Relaxed structures from a DFT study of Sn on Re's site at the I2 stacking fault on (0001) in Re (P63/mmc)

They can include metastable forms and reference structures, such as a clean host or a free molecule. Learned potentials proposed many of the starting structures, and made any amorphous part.

A guest at one site (Re143Sn), relaxed in r2SCAN:
144
Lattice="8.2762 -4.7783 0 0 9.5565 0 -1.3794 -0.7964 26.7764" pbc="T T T"
Re 6.897 -3.982 2.205
Re 2.758 -1.593 2.208
Re 5.516 -1.594 2.243
Re 4.136 0.796 2.206
Re 6.895 0.796 2.206
Re -0.001 3.185 2.208
Re 2.758 3.184 2.206
Re 5.517 3.185 2.246
Re 1.377 5.574 2.243
Re 4.137 5.574 2.206
Re 0 7.964 2.205
Re 1.378 0.796 2.261
Re 4.134 -2.389 4.444
Re 6.903 -2.39 4.438
Re -0.005 -0.003 4.443
Re 2.768 -0.002 4.443
Re 5.519 0.008 4.44
Re 1.383 2.398 4.443
Re 4.138 2.389 4.441
Re 6.906 2.389 4.441
Re -0.002 4.775 4.444
Re 2.766 4.776 4.44
Re 5.522 4.787 4.441
Re 1.382 7.173 4.438
Re 5.519 -1.595 6.645
Re 1.379 0.796 6.635
Re 5.516 3.184 6.643
Re 1.378 5.577 6.645
Re 6.891 -3.982 6.711
Re 2.761 -1.598 6.71
Re 4.143 0.795 6.71
Re 6.895 0.797 6.674
Re -0.003 3.19 6.71
Re 2.76 3.19 6.71
Re 4.138 5.573 6.674
Re -0.003 7.959 6.711
Re -0.011 -0.006 8.827
Re 2.773 -0.006 8.825
Re 1.382 2.404 8.825
Re 4.167 -2.394 8.898
Re 6.908 -2.394 8.918
Re 5.54 -0.018 8.898
Re 4.132 2.386 8.912
Re 6.873 2.384 8.898
Re 0.01 4.805 8.898
Re 2.754 4.806 8.898
Re 5.501 4.76 8.898
Re 1.381 7.179 8.918
Re 6.802 -3.982 11.135
Re 2.801 -1.673 11.135
Re 4.23 0.797 11.132
Re -0.048 3.262 11.135
Re 2.806 3.265 11.132
Re -0.048 7.882 11.135
Re 5.524 -1.598 11.184
Sn 1.38 0.797 11.184
Re 6.897 0.794 11.152
Re 5.506 3.179 11.185
Re 1.378 5.583 11.184
Re 4.136 5.576 11.152
Re 5.486 -3.172 13.394
Re 4.104 -0.775 13.36
Re 6.871 -0.779 13.394
Re 5.549 1.605 13.394
Re 1.381 3.942 13.36
Re 4.165 4.003 13.394
Re 6.931 4.001 13.359
Re -0.004 6.337 13.394
Re 2.761 6.34 13.394
Re 1.378 -0.865 13.494
Re -0.061 1.626 13.494
Re 2.82 1.628 13.499
Re 4.132 -2.386 15.617
Re 6.89 -2.39 15.629
Re -0.003 -0.002 15.634
Re 2.754 -0.002 15.641
Re 5.507 -0.003 15.624
Re 1.375 2.386 15.641
Re 4.138 2.389 15.624
Re 6.895 2.393 15.626
Re -0.001 4.772 15.617
Re 2.751 4.771 15.624
Re 5.52 4.775 15.626
Re 1.375 7.162 15.629
Re 5.515 -3.188 17.863
Re 1.378 -0.799 17.863
Re 4.146 -0.801 17.873
Re 6.901 -0.792 17.862
Re -0.002 1.593 17.863
Re 2.761 1.594 17.863
Re 5.517 1.591 17.864
Re 1.379 3.99 17.873
Re 4.136 3.983 17.864
Re 6.891 3.979 17.871
Re -0.003 6.37 17.863
Re 2.764 6.373 17.862
Re 4.133 -2.391 20.089
Re 6.892 -2.389 20.077
Re -0.002 -0.001 20.092
Re 2.756 0 20.071
Re 5.514 -0.001 20.074
Re 1.378 2.387 20.071
Re 4.14 2.39 20.095
Re 6.896 2.388 20.074
Re -0.004 4.775 20.089
Re 2.756 4.776 20.074
Re 5.516 4.779 20.074
Re 1.377 7.163 20.077
Re 5.52 -3.185 22.316
Re 1.384 -0.797 22.319
Re 4.14 -0.792 22.314
Re 6.896 -0.797 22.318
Re 0.002 1.597 22.319
Re 2.759 1.593 22.32
Re 5.523 1.593 22.317
Re 1.384 3.982 22.314
Re 4.141 3.986 22.317
Re 6.896 3.982 22.315
Re 0.002 6.373 22.316
Re 2.758 6.371 22.318
Re 4.136 -2.391 24.52
Re 6.895 -2.391 24.546
Re -0.001 -0.001 24.518
Re 5.514 -0.001 24.545
Re 4.137 2.389 24.518
Re -0.003 4.777 24.52
Re 2.756 4.776 24.545
Re 1.377 7.167 24.546
Re 2.756 -0.001 24.55
Re 1.377 2.387 24.55
Re 6.896 2.388 24.55
Re 5.516 4.778 24.55
Re 2.765 -3.18 26.767
Re 5.516 -3.181 26.771
Re -1.372 -0.792 26.763
Re 1.379 -0.792 26.763
Re 4.142 -0.798 26.77
Re 0.003 1.59 26.763
Re 2.766 1.597 26.768
Re 5.517 1.597 26.769
Re -1.372 3.985 26.767
Re 1.38 3.986 26.77
Re 4.142 3.98 26.769
Re 0.003 6.367 26.771

A guest at one site (Re143Sn), relaxed in r2SCAN:
144
Lattice="8.2762 -4.7783 0 0 9.5565 0 -1.3794 -0.7964 26.7764" pbc="T T T"
Re 4.141 -2.389 0.015
Re 0.002 0.001 0.033
Re 4.138 2.389 0.016
Re 0.002 4.781 0.015
Re 6.887 -3.978 2.216
Re 2.754 -1.592 2.209
Re 5.519 -1.592 2.217
Re 1.387 0.801 2.215
Re 4.138 0.791 2.216
Re 6.891 0.797 2.216
Re -0.002 3.181 2.209
Re 2.754 3.188 2.216
Re 5.519 3.186 2.209
Re 1.381 5.576 2.217
Re 4.136 5.569 2.216
Re -0.002 7.953 2.216
Re 4.133 -2.383 4.429
Re 0.001 0.001 4.363
Re 4.148 2.395 4.43
Re 0.003 4.77 4.429
Re 6.897 -2.385 4.476
Re 2.764 0.002 4.476
Re 5.52 0.002 4.454
Re 1.384 2.392 4.476
Re 6.899 2.388 4.476
Re 2.762 4.779 4.454
Re 5.517 4.781 4.476
Re 1.383 7.165 4.476
Re 6.885 -3.974 6.603
Re 1.393 0.804 6.604
Re 0.001 7.95 6.603
Re 2.767 -1.596 6.7
Re 5.51 -1.59 6.679
Re 4.145 0.801 6.678
Re 6.899 0.788 6.678
Re 0.001 3.194 6.7
Re 2.767 3.189 6.678
Re 5.51 3.181 6.699
Re 1.377 5.567 6.679
Re 4.132 5.58 6.678
Re 4.119 -2.374 8.922
Re 6.851 -2.352 8.898
Sn 0.003 0.002 8.942
Re 2.817 0.027 8.898
Re 5.522 0.001 8.91
Re 6.895 2.331 8.897
Re 1.432 2.426 8.898
Re 4.165 2.404 8.921
Re 0.004 4.754 8.922
Re 2.762 4.782 8.91
Re 5.466 4.805 8.897
Re 1.388 7.11 8.898
Re 2.737 -1.578 11.148
Re 0.002 3.16 11.148
Re 5.538 3.197 11.149
Re 6.844 -3.951 11.245
Re 5.505 -1.584 11.161
Re 1.435 0.829 11.246
Re 4.155 0.802 11.16
Re 6.895 0.78 11.16
Re 2.772 3.197 11.16
Re 1.38 5.56 11.161
Re 4.123 5.582 11.16
Re 0.001 7.902 11.245
Re 5.509 -3.183 13.39
Re 1.392 -0.803 13.412
Re 4.136 -0.8 13.374
Re 6.903 -0.798 13.365
Re 0.001 1.607 13.412
Re 2.768 1.598 13.383
Re 5.516 1.597 13.375
Re 1.375 3.982 13.374
Re 4.141 3.978 13.375
Re 6.886 3.975 13.398
Re -0.002 6.363 13.39
Re 2.76 6.378 13.365
Re 4.133 -2.391 15.647
Re 6.893 -2.387 15.636
Re -0.003 -0.002 15.641
Re 2.758 0.002 15.635
Re 5.516 -0.001 15.637
Re 1.38 2.387 15.635
Re 4.136 2.388 15.647
Re 6.896 2.389 15.635
Re -0.004 4.775 15.647
Re 2.757 4.778 15.637
Re 5.517 4.777 15.635
Re 1.379 7.163 15.636
Re 5.52 -3.187 17.84
Re 1.381 -0.796 17.841
Re 4.142 -0.797 17.842
Re 0.001 1.594 17.841
Re 5.515 1.592 17.84
Re 1.381 3.985 17.842
Re 4.136 3.981 17.84
Re 0 6.374 17.84
Re 6.898 -0.795 17.86
Re 2.756 1.591 17.863
Re 6.896 3.981 17.865
Re 2.761 6.371 17.86
Re 4.138 -2.39 20.084
Re 6.894 -2.394 20.085
Re 0 0 20.079
Re 2.755 -0.005 20.086
Re 5.511 0 20.085
Re 1.373 2.388 20.086
Re 4.14 2.39 20.082
Re 6.894 2.384 20.086
Re -0.001 4.778 20.084
Re 2.756 4.773 20.085
Re 5.512 4.778 20.086
Re 1.374 7.167 20.085
Re 5.518 -3.187 22.32
Re 1.379 -0.795 22.322
Re 4.139 -0.796 22.315
Re 6.898 -0.797 22.288
Re 0.001 1.592 22.322
Re 2.759 1.593 22.289
Re 5.517 1.594 22.32
Re 1.38 3.983 22.315
Re 4.139 3.982 22.32
Re 6.897 3.982 22.282
Re -0.001 6.372 22.32
Re 2.759 6.373 22.288
Re 4.131 -2.394 24.538
Re 6.893 -2.385 24.541
Re -0.007 -0.004 24.537
Re 2.755 0.002 24.537
Re 5.517 -0.004 24.537
Re 1.379 2.386 24.537
Re 4.129 2.384 24.543
Re 6.893 2.392 24.535
Re -0.008 4.775 24.538
Re 2.755 4.78 24.537
Re 5.518 4.773 24.535
Re 1.381 7.163 24.541
Re 5.52 -3.184 26.751
Re 1.382 -0.796 26.751
Re 4.141 -0.795 26.758
Re 0.001 1.595 26.751
Re 5.518 1.594 26.75
Re 1.382 3.984 26.758
Re 4.14 3.982 26.75
Re 0.003 6.372 26.751

A guest at one site (Re143Sn), relaxed in r2SCAN:
144
Lattice="8.2762 -4.7783 0 0 9.5565 0 -1.3794 -0.7964 26.7764" pbc="T T T"
Re 6.89 -3.986 2.246
Re 2.76 -1.596 2.246
Re 5.522 -1.598 2.213
Re 1.376 0.795 2.156
Re 4.139 0.792 2.246
Re 6.894 0.795 2.228
Re -0.002 3.188 2.246
Re 2.755 3.188 2.246
Re 5.507 3.179 2.212
Re 1.377 5.581 2.213
Re 4.135 5.573 2.228
Re -0.007 7.961 2.246
Re 4.149 -2.395 4.444
Re -0.019 -0.011 4.368
Re 2.778 -0.01 4.37
Re 5.53 -0.005 4.446
Re 1.38 2.41 4.37
Re 6.887 2.383 4.444
Re 0 4.791 4.444
Re 2.76 4.792 4.446
Re 5.507 4.773 4.444
Re 6.894 -2.387 4.468
Re 4.143 2.392 4.466
Re 1.38 7.164 4.468
Re 6.838 -4.009 6.69
Re 2.808 -1.629 6.69
Re 5.545 -1.611 6.699
Sn 1.378 0.795 6.669
Re 4.192 0.768 6.69
Re 6.895 0.795 6.691
Re -0.007 3.247 6.69
Re 2.762 3.246 6.69
Re 5.486 3.168 6.699
Re 1.378 5.607 6.699
Re 4.136 5.574 6.691
Re -0.053 7.927 6.69
Re 4.146 -2.391 8.915
Re 6.902 -2.39 8.903
Re 5.526 -0.002 8.916
Re 4.139 2.39 8.904
Re 6.893 2.386 8.916
Re 0.002 4.786 8.915
Re 2.761 4.787 8.916
Re 5.513 4.777 8.916
Re 1.381 7.172 8.903
Re -0.014 -0.008 8.982
Re 2.776 -0.007 8.982
Re 1.382 2.407 8.982
Re 6.897 -3.987 11.146
Re 2.761 -1.59 11.146
Re 4.137 0.793 11.147
Re 0.004 3.186 11.146
Re 2.755 3.186 11.147
Re -0.004 7.966 11.146
Re 5.531 -1.601 11.164
Re 1.38 0.797 11.228
Re 6.897 0.797 11.162
Re 5.503 3.177 11.164
Re 1.379 5.591 11.164
Re 4.138 5.575 11.162
Re 5.516 -3.186 13.391
Re 1.379 -0.803 13.39
Re 4.14 -0.797 13.381
Re 6.897 -0.794 13.389
Re -0.006 1.596 13.39
Re 2.766 1.597 13.393
Re 5.52 1.592 13.39
Re 1.38 3.984 13.381
Re 4.139 3.984 13.39
Re 6.895 3.981 13.38
Re -0.001 6.37 13.391
Re 2.761 6.37 13.389
Re 4.136 -2.39 15.634
Re 6.892 -2.388 15.633
Re -0.001 -0.001 15.633
Re 2.757 0 15.624
Re 5.514 -0.002 15.628
Re 1.378 2.387 15.624
Re 4.141 2.391 15.641
Re 6.895 2.389 15.627
Re -0.002 4.777 15.634
Re 2.755 4.777 15.628
Re 5.517 4.777 15.627
Re 1.378 7.162 15.633
Re 5.52 -3.185 17.844
Re 1.382 -0.796 17.847
Re 4.14 -0.794 17.848
Re 6.899 -0.796 17.848
Re 0.002 1.595 17.847
Re 2.76 1.593 17.848
Re 5.521 1.593 17.846
Re 1.383 3.982 17.848
Re 4.14 3.985 17.846
Re 0.002 6.373 17.844
Re 2.76 6.372 17.848
Re 6.897 3.982 17.851
Re 4.139 -2.391 20.072
Re 6.897 -2.391 20.088
Re 0 0 20.067
Re 2.757 -0.001 20.088
Re 5.516 -0.002 20.084
Re 1.378 2.389 20.088
Re 4.137 2.389 20.071
Re 6.895 2.388 20.089
Re -0.001 4.78 20.072
Re 2.757 4.778 20.084
Re 5.516 4.777 20.089
Re 1.378 7.168 20.088
Re 5.517 -3.182 22.309
Re 1.38 -0.793 22.3
Re 4.142 -0.797 22.304
Re 6.902 -0.794 22.303
Re 0.003 1.591 22.3
Re 2.765 1.596 22.304
Re 5.518 1.595 22.304
Re 1.381 3.985 22.304
Re 4.14 3.981 22.304
Re 6.902 3.985 22.298
Re 0.003 6.369 22.309
Re 2.764 6.374 22.303
Re 6.893 -2.39 24.532
Re 2.757 0 24.531
Re 5.515 -0.003 24.534
Re 1.378 2.387 24.531
Re 6.894 2.387 24.531
Re 2.755 4.777 24.534
Re 5.515 4.777 24.531
Re 1.376 7.165 24.532
Re 4.134 -2.391 24.558
Re -0.003 -0.002 24.573
Re 4.137 2.388 24.557
Re -0.003 4.776 24.558
Re 5.521 -3.185 26.751
Re 1.388 -0.798 26.759
Re 4.141 -0.792 26.758
Re 6.896 -0.797 26.761
Re 0.003 1.601 26.759
Re 2.759 1.593 26.755
Re 5.522 1.592 26.757
Re 1.385 3.982 26.758
Re 4.14 3.986 26.757
Re 6.894 3.98 26.762
Re 0.002 6.374 26.751
Re 2.758 6.37 26.761

A guest at one site (Re143Sn), relaxed in r2SCAN:
144
Lattice="8.2762 -4.7783 0 0 9.5565 0 -1.3794 -0.7964 26.7764" pbc="T T T"
Re 6.898 -2.387 0.008
Re 4.142 2.391 0.005
Re 1.382 7.168 0.008
Re 6.839 -4.015 2.229
Re 2.809 -1.625 2.23
Re 5.545 -1.611 2.225
Sn 1.377 0.795 2.217
Re 4.189 0.764 2.23
Re 6.895 0.793 2.229
Re -0.003 3.245 2.23
Re 2.756 3.246 2.23
Re 5.484 3.166 2.225
Re 1.377 5.607 2.225
Re 4.134 5.575 2.229
Re -0.057 7.93 2.229
Re 6.897 -2.388 4.444
Re 4.143 2.392 4.447
Re 1.38 7.167 4.444
Re 4.149 -2.393 4.464
Re -0.014 -0.008 4.533
Re 2.774 -0.006 4.534
Re 5.528 -0.006 4.463
Re 1.382 2.405 4.534
Re 6.889 2.384 4.463
Re 0.002 4.789 4.464
Re 2.759 4.791 4.463
Re 5.509 4.773 4.463
Re 6.892 -3.988 6.671
Re 2.762 -1.595 6.671
Re 5.526 -1.599 6.704
Re 4.139 0.79 6.672
Re 6.896 0.796 6.692
Re 0 3.189 6.671
Re 2.754 3.19 6.672
Re 5.505 3.178 6.704
Re 1.378 5.585 6.704
Re 4.137 5.574 6.692
Re -0.008 7.963 6.671
Re 1.378 0.795 6.769
Re 4.139 -2.39 8.918
Re 6.901 -2.389 8.922
Re -0.005 -0.003 8.919
Re 2.767 -0.003 8.921
Re 5.52 0.003 8.918
Re 1.381 2.398 8.921
Re 4.139 2.39 8.922
Re 6.901 2.389 8.918
Re 0 4.779 8.918
Re 2.763 4.779 8.918
Re 5.519 4.782 8.918
Re 1.382 7.171 8.922
Re 5.516 -1.591 11.145
Re 1.379 0.796 11.134
Re 5.519 3.186 11.146
Re 1.38 5.573 11.145
Re 6.894 -3.983 11.168
Re 2.76 -1.594 11.17
Re 4.14 0.798 11.168
Re 6.897 0.795 11.163
Re -0.001 3.187 11.17
Re 2.761 3.187 11.168
Re 4.137 5.575 11.163
Re -0.002 7.962 11.168
Re 5.517 -3.183 13.376
Re 1.379 -0.794 13.38
Re 4.14 -0.795 13.381
Re 6.896 -0.799 13.38
Re 0.002 1.591 13.38
Re 2.759 1.593 13.38
Re 5.519 1.595 13.378
Re 1.381 3.983 13.381
Re 4.141 3.982 13.378
Re 6.895 3.981 13.383
Re 0.001 6.369 13.376
Re 2.756 6.371 13.38
Re 4.138 -2.392 15.625
Re 6.897 -2.391 15.631
Re -0.001 -0.001 15.622
Re 2.758 -0.002 15.633
Re 5.516 0 15.629
Re 1.377 2.389 15.633
Re 4.135 2.387 15.624
Re 6.896 2.388 15.633
Re -0.002 4.779 15.625
Re 2.758 4.777 15.629
Re 5.516 4.778 15.633
Re 1.378 7.169 15.631
Re 5.518 -3.183 17.845
Re 1.38 -0.793 17.837
Re 4.141 -0.796 17.84
Re 6.9 -0.795 17.838
Re 0.003 1.592 17.837
Re 2.763 1.595 17.842
Re 5.519 1.594 17.841
Re 1.381 3.985 17.84
Re 4.14 3.982 17.841
Re 6.899 3.983 17.834
Re 0.003 6.37 17.845
Re 2.762 6.373 17.838
Re 4.135 -2.39 20.089
Re 6.895 -2.39 20.073
Re -0.001 -0.001 20.106
Re 2.758 0 20.073
Re 5.516 -0.001 20.076
Re 1.38 2.389 20.073
Re 4.137 2.389 20.09
Re 6.896 2.389 20.073
Re -0.002 4.776 20.089
Re 2.757 4.778 20.076
Re 5.516 4.777 20.073
Re 1.378 7.166 20.073
Re 5.52 -3.184 22.288
Re 1.386 -0.797 22.298
Re 4.141 -0.793 22.297
Re 6.897 -0.796 22.3
Re 0.003 1.599 22.298
Re 2.761 1.594 22.293
Re 5.522 1.593 22.297
Re 1.384 3.983 22.297
Re 4.14 3.986 22.297
Re 6.895 3.981 22.302
Re 0.003 6.373 22.288
Re 2.759 6.371 22.3
Re 4.144 -2.395 24.533
Re -0.001 -0.001 24.477
Re 5.515 -0.002 24.539
Re 4.127 2.383 24.534
Re -0.003 4.786 24.533
Re 2.755 4.777 24.539
Re 6.894 -2.388 24.557
Re 2.759 -0.005 24.558
Re 1.375 2.392 24.558
Re 6.889 2.387 24.558
Re 5.511 4.773 24.558
Re 1.379 7.164 24.557
Re 1.4 -0.805 26.688
Re 0.003 1.615 26.688
Re 6.877 3.971 26.686
Re 2.769 -3.191 26.758
Re 4.151 -0.801 26.761
Re 5.51 1.586 26.761
Re -1.379 3.993 26.758
Re 1.382 3.996 26.761
Re 4.128 3.979 26.761

A guest at one site (Re143Sn), relaxed in r2SCAN:
144
Lattice="8.2762 -4.7783 0 0 9.5565 0 -1.3794 -0.7964 26.7764" pbc="T T T"
Re 4.113 -2.371 -0.002
Sn 0.002 0.001 0.006
Re 4.171 2.408 -0.002
Re 0.003 4.747 -0.002
Re 2.756 -1.595 2.211
Re 5.507 -1.588 2.238
Re 4.148 0.799 2.235
Re 6.894 0.784 2.235
Re -0.003 3.184 2.211
Re 2.766 3.193 2.235
Re 5.514 3.183 2.216
Re 1.379 5.563 2.238
Re 4.126 5.579 2.235
Re 6.876 -3.973 2.311
Re 1.4 0.808 2.312
Re -0.003 7.941 2.311
Re 6.895 -2.387 4.442
Re 2.763 0.005 4.441
Re 1.385 2.391 4.441
Re 6.899 2.386 4.442
Re 5.516 4.782 4.442
Re 1.381 7.165 4.442
Re 4.131 -2.384 4.461
Re -0.001 -0.001 4.514
Re 5.519 0.001 4.459
Re 4.147 2.395 4.46
Re 0.001 4.77 4.461
Re 2.76 4.779 4.459
Re 6.892 -3.981 6.699
Re 2.757 -1.595 6.711
Re 5.517 -1.593 6.698
Re 1.381 0.797 6.696
Re 4.136 0.794 6.701
Re 6.894 0.796 6.701
Re -0.002 3.185 6.711
Re 2.755 3.185 6.701
Re 5.514 3.184 6.707
Re 1.379 5.574 6.698
Re 4.136 5.572 6.701
Re -0.001 7.959 6.699
Re 4.14 -2.389 8.904
Re 6.898 -2.387 8.913
Re 0.001 0 8.89
Re 2.76 0 8.913
Re 5.519 0 8.912
Re 1.38 2.39 8.913
Re 4.138 2.389 8.903
Re 6.896 2.39 8.913
Re 0.001 4.78 8.904
Re 2.76 4.779 8.912
Re 5.518 4.777 8.913
Re 1.382 7.167 8.913
Re 6.897 -3.982 11.164
Re 2.759 -1.592 11.157
Re 5.516 -1.595 11.163
Re 1.379 0.796 11.167
Re 4.138 0.794 11.162
Re 6.896 0.797 11.163
Re 0.001 3.185 11.157
Re 2.757 3.186 11.162
Re 5.513 3.183 11.158
Re 1.377 5.575 11.163
Re 4.138 5.573 11.163
Re 0 7.964 11.164
Re 5.519 -3.189 13.384
Re 1.379 -0.796 13.385
Re 4.138 -0.797 13.381
Re 6.896 -0.798 13.37
Re 0 1.592 13.385
Re 2.758 1.593 13.372
Re 5.518 1.593 13.384
Re 1.379 3.982 13.381
Re 4.138 3.982 13.384
Re 6.894 3.98 13.363
Re -0.003 6.374 13.384
Re 2.757 6.372 13.37
Re 4.135 -2.392 15.622
Re 6.894 -2.387 15.625
Re -0.004 -0.002 15.618
Re 2.756 0 15.623
Re 5.517 -0.002 15.622
Re 1.378 2.386 15.623
Re 4.131 2.385 15.625
Re 6.894 2.391 15.619
Re -0.004 4.777 15.622
Re 2.757 4.778 15.622
Re 5.518 4.775 15.619
Re 1.38 7.164 15.625
Re 5.52 -3.184 17.832
Re 1.382 -0.795 17.833
Re 4.14 -0.796 17.838
Re 0.002 1.594 17.833
Re 5.518 1.594 17.833
Re 1.381 3.984 17.838
Re 4.139 3.982 17.833
Re 0.003 6.373 17.832
Re 6.899 -0.795 17.859
Re 2.759 1.593 17.859
Re 6.898 3.983 17.879
Re 2.761 6.372 17.859
Re 4.14 -2.388 20.071
Re 6.895 -2.393 20.064
Re 0.007 0.004 20.073
Re 2.758 -0.004 20.069
Re 5.513 0.001 20.069
Re 1.375 2.39 20.069
Re 4.14 2.39 20.066
Re 6.896 2.382 20.071
Re 0.002 4.779 20.071
Re 2.758 4.774 20.069
Re 5.511 4.781 20.071
Re 1.375 7.168 20.064
Re 6.898 3.983 22.229
Re 5.517 -3.183 22.328
Re 1.385 -0.79 22.328
Re 4.141 -0.795 22.309
Re 6.899 -0.806 22.29
Re 0.008 1.595 22.328
Re 2.771 1.6 22.291
Re 5.523 1.59 22.328
Re 1.382 3.984 22.309
Re 4.138 3.988 22.328
Re 0.002 6.369 22.328
Re 2.752 6.377 22.29
Re 4.127 -2.386 24.53
Re 0.015 0.009 24.464
Re 2.767 0.004 24.534
Re 5.517 -0.012 24.534
Re 1.387 2.394 24.534
Re 4.132 2.386 24.55
Re 6.894 2.372 24.465
Re -0.003 4.767 24.53
Re 2.748 4.784 24.534
Re 5.502 4.784 24.465
Re 6.895 -2.388 24.554
Re 1.379 7.165 24.554
Re 5.468 -3.153 26.765
Re 1.436 -0.763 26.766
Re 4.143 -0.797 26.767
Re 5.521 1.533 26.765
Re 0.058 1.625 26.766
Re 1.381 3.986 26.767
Re 4.088 4.015 26.765
Re 0.003 6.312 26.765
